Relaxed surfaces of TaTiNB2 (P3m1)

Miller indices refer to the conventional cell with roughly a = 3.0 Å, c = 6.0 Å. A slab's termination, or an adsorbate's site, needn't be the most stable one. Unless it was free, the lattice is the bulk crystal's, which may come from another functional.

A (10-11) slab (12 B, 6 N, 6 Ta and 6 Ti atoms), relaxed in PBEsol with the first 10 atoms held:
30
Lattice="2.9817 0 0 1.4908 6.565 0 0 0 28.1099" pbc="T T F"
Ta 1.491 4.534 12.198
B 2.982 2.674 12.339
B 1.491 2.286 13.109
Ti 2.982 0.527 13.292
N 2.982 5.477 13.538
Ta 2.982 3.518 14.572
B 1.491 1.658 14.713
B 2.982 1.271 15.483
Ti 2.982 6.076 15.666
N 1.491 4.461 15.912
B 2.982 4.711 7.554
Ta 1.491 6.428 7.553
B 1.491 4.254 8.198
Ti 2.982 2.543 8.614
N 1.491 0.96 8.753
Ta 2.982 5.56 9.817
B 1.491 3.697 9.943
B 2.982 3.321 10.721
Ti 1.491 1.547 10.916
N 1.491 6.496 11.172
Ta 1.491 2.488 16.956
B 2.982 0.633 17.102
B 1.491 0.247 17.897
Ti 1.491 5.066 17.99
N 2.982 3.477 18.237
Ta 2.982 1.444 19.388
B 2.982 6.179 19.604
B 1.491 5.703 20.233
Ti 2.982 3.974 20.295
N 1.491 2.585 20.366

A (01-12) slab (12 B, 6 N, 6 Ta and 6 Ti atoms), relaxed in PBEsol with the first 10 atoms held:
30
Lattice="2.9817 0 0 0 7.9437 0 0 0 25.4187" pbc="T T F"
B 0 0.981 11.394
N 1.491 4.976 11.374
Ta 0 3.358 11.626
Ti 1.491 7.15 11.78
B 1.491 1.5 12.083
N 0 6.655 13.336
B 1.491 2.66 13.356
Ta 1.491 5.037 13.588
Ti 0 0.885 13.742
B 0 3.179 14.045
N 1.491 1.621 7.546
B 0 5.473 7.465
Ta 0 0.091 7.778
Ti 1.491 3.741 7.855
B 1.491 6.103 7.92
N 0 3.32 9.426
B 1.491 7.213 9.387
Ta 1.491 1.674 9.672
Ti 0 5.478 9.786
B 0 7.755 10.085
B 0 4.349 15.321
N 1.491 0.375 15.352
Ta 0 6.69 15.556
Ti 1.491 2.566 15.703
B 1.491 4.886 16.031
N 0 2.091 17.248
Ta 1.491 0.474 17.44
B 1.491 6.006 17.498
Ti 0 4.15 17.551
B 0 6.723 17.94

A (10-12) slab (12 B, 6 N, 6 Ta and 6 Ti atoms), relaxed in PBEsol with the first 10 atoms held:
30
Lattice="2.9817 0 0 0 7.9437 0 0 0 25.3296" pbc="T T F"
N 0 3.407 11.394
B 1.491 7.356 11.374
Ti 1.491 5.021 11.642
Ta 0 1.229 11.796
B 0 6.756 11.994
B 0 5.677 13.336
N 1.491 1.728 13.356
Ti 0 3.343 13.604
Ta 1.491 7.494 13.758
B 1.491 5.077 13.956
B 1.491 2.893 7.425
N 0 6.757 7.618
Ti 1.491 0.153 7.758
B 0 2.22 7.903
Ta 0 4.61 7.895
B 0 1.109 9.348
N 1.491 5.066 9.485
Ti 0 6.691 9.708
Ta 1.491 2.916 9.811
B 1.491 0.504 10.008
N 0 0.053 15.345
B 1.491 3.971 15.299
Ti 1.491 1.674 15.561
Ta 0 5.801 15.708
B 0 3.371 15.958
N 1.491 6.292 17.232
B 0 2.312 17.476
Ti 0 7.911 17.45
Ta 1.491 4.153 17.581
B 1.491 1.604 17.867

A (01-11) slab (12 B, 6 N, 6 Ta and 6 Ti atoms), relaxed in PBEsol with the first 10 atoms held:
30
Lattice="2.9817 0 0 -1.4908 6.565 0 0 0 28.1076" pbc="T T F"
Ti 0 4.589 12.198
B 1.491 6.398 12.361
B 1.491 0.123 13.173
Ta 0 2.032 13.292
N 1.491 3.652 13.535
Ti 1.491 5.605 14.572
B 1.491 0.849 14.735
B 0 1.138 15.547
Ta 1.491 3.047 15.666
N 0 4.667 15.909
Ti 0 2.66 7.621
B 1.491 4.329 7.621
B 0 4.745 8.279
Ta 1.491 6.528 8.61
N 1.491 1.599 8.753
Ti 1.491 3.565 9.845
B 0 5.364 9.982
B 1.491 5.671 10.775
Ta 1.491 1.005 10.915
N 0 2.621 11.175
Ti 1.491 0.073 16.953
B 0 1.867 17.13
B 1.491 2.187 17.961
Ta 0 4.056 17.993
N 1.491 5.649 18.258
Ti 0 1.156 19.411
B 1.491 2.932 19.616
B 0 3.427 20.291
Ta 1.491 5.185 20.296
N 1.491 0.063 20.388

A (0001) slab (12 B, 6 N, 6 Ta and 6 Ti atoms), relaxed in PBEsol with the first 16 atoms held:
30
Lattice="2.9817 0 0 0 5.1644 0 0 0 33.0074" pbc="T T F"
Ta 0 0 12.092
Ta 1.491 2.582 12.092
N 0 1.721 13.486
N 1.491 4.304 13.486
Ti 0 0 14.874
Ti 1.491 2.582 14.874
B 1.491 0.861 16.42
B 0 3.443 16.42
B 0 1.721 16.473
B 1.491 4.304 16.473
Ta 0 0 18.128
Ta 1.491 2.582 18.128
N 0 1.721 19.522
N 1.491 4.304 19.522
Ti 0 0 20.91
Ti 1.491 2.582 20.91
N 1.491 4.251 7.784
Ti 0 5.079 8.697
Ti 1.491 2.694 8.829
B 1.491 0.862 10.372
B 0 1.718 10.37
B 0 3.45 10.387
B 1.491 4.306 10.472
B 1.491 0.873 22.493
B 0 1.729 22.492
B 0 3.442 22.515
B 1.491 4.305 22.52
Ta 0 0.06 24.153
Ta 1.491 2.59 24.261
N 0 1.628 25.322

A (01-13) slab (14 B, 7 N, 7 Ta and 7 Ti atoms), relaxed in PBEsol with the first 12 atoms held:
35
Lattice="2.9817 0 0 -1.4908 9.8204 0 0 0 25.9726" pbc="T T F"
Ta 0 4.074 11.194
B 0 1.699 11.442
B 1.491 2.345 12.013
Ti 1.491 0.037 12.174
N 0 7.647 12.211
Ta 1.491 6.111 12.782
B 1.491 3.736 13.029
B 0 4.382 13.6
Ti 0 2.074 13.761
N 1.491 9.683 13.798
Ta 0 8.148 14.369
B 0 5.773 14.616
N 1.491 1.167 7.545
Ta 0 0.013 8.073
B 1.491 7.323 8.315
B 0 7.978 8.748
Ti 0 5.692 9.002
N 0 3.619 9.128
Ta 1.491 2.126 9.522
B 0 9.401 9.878
B 0 0.315 10.367
N 1.491 5.617 10.633
Ti 1.491 7.813 10.601
B 1.491 6.416 15.191
Ti 1.491 4.113 15.333
N 1.491 1.896 15.432
Ta 0 0.332 15.951
B 1.491 7.777 16.262
B 0 8.481 16.807
N 0 3.949 16.906
Ti 0 6.058 16.924
Ta 1.491 2.451 17.442
B 1.491 0.124 17.935
B 0 0.881 18.259
Ti 1.491 8.31 18.46

A (10-13) slab (14 B, 7 N, 7 Ta and 7 Ti atoms), relaxed in PBEsol with the first 15 atoms held:
35
Lattice="2.9817 0 0 1.4908 9.8204 0 0 0 25.4436" pbc="T T F"
Ti 1.491 7.457 10.624
B 1.491 9.797 10.828
B 2.982 9.086 11.315
Ta 1.491 1.673 11.604
N 1.491 3.888 11.645
Ti 2.982 5.42 12.211
B 2.982 7.76 12.415
B 1.491 7.049 12.902
N 2.982 1.851 13.232
Ta 1.491 9.457 13.191
Ti 1.491 3.383 13.798
B 1.491 5.724 14.002
B 2.982 5.012 14.489
Ta 2.982 7.42 14.778
N 2.982 9.634 14.819
Ti 2.982 1.892 7.502
B 2.982 4.227 7.675
B 1.491 3.494 7.983
Ta 1.491 5.816 8.477
N 1.491 7.933 8.617
Ti 2.982 9.278 8.953
B 1.491 2.022 9.177
B 2.982 1.295 9.687
Ta 2.982 3.723 9.994
N 2.982 5.905 10.107
Ti 2.982 1.366 15.366
B 2.982 3.669 15.585
B 1.491 2.956 16.106
N 1.491 7.629 16.331
Ta 1.491 5.456 16.422
Ti 2.982 9.118 16.879
B 1.491 1.557 17.311
B 2.982 0.782 17.555
Ta 2.982 3.338 17.886
N 2.982 5.255 17.896

A (20-21) slab (18 B, 9 N, 9 Ta and 9 Ti atoms), relaxed in PBEsol with the first 18 atoms held:
45
Lattice="2.9817 0 0 1.4908 12.3447 0 0 0 26.9006" pbc="T T F"
B 2.982 9.466 11.238
Ti 2.982 1.64 11.324
N 1.491 0.103 11.875
Ta 2.982 4.822 12.005
B 1.491 9.234 12.068
B 1.491 3.024 12.5
Ti 2.982 7.543 12.587
N 1.491 6.005 13.138
B 2.982 2.792 13.331
Ta 2.982 10.725 13.267
Ti 1.491 1.1 13.849
B 1.491 8.926 13.763
N 1.491 11.908 14.4
Ta 1.491 4.282 14.53
B 2.982 8.694 14.593
B 2.982 2.484 15.025
Ti 1.491 7.002 15.112
N 2.982 5.465 15.663
B 1.491 3.981 7.67
B 2.982 3.919 8.209
Ta 2.982 11.679 8.336
B 1.491 9.996 8.684
Ti 1.491 2.13 8.864
N 2.982 0.63 9.332
B 2.982 9.679 9.402
Ta 1.491 5.302 9.517
B 2.982 3.55 9.95
Ti 1.491 8.1 10.145
N 2.982 6.547 10.579
Ta 1.491 11.265 10.732
B 1.491 3.345 10.783
Ta 1.491 10.15 15.78
B 1.491 2.254 15.887
Ti 2.982 0.556 16.32
B 2.982 8.357 16.325
N 2.982 11.34 16.907
Ta 2.982 3.718 17.113
B 1.491 8.164 17.195
Ti 2.982 6.355 17.564
B 1.491 1.968 17.683
N 1.491 5.057 17.897
Ta 2.982 9.727 18.277
B 2.982 1.607 18.399
Ti 2.982 12.317 18.809
N 1.491 10.866 19.153
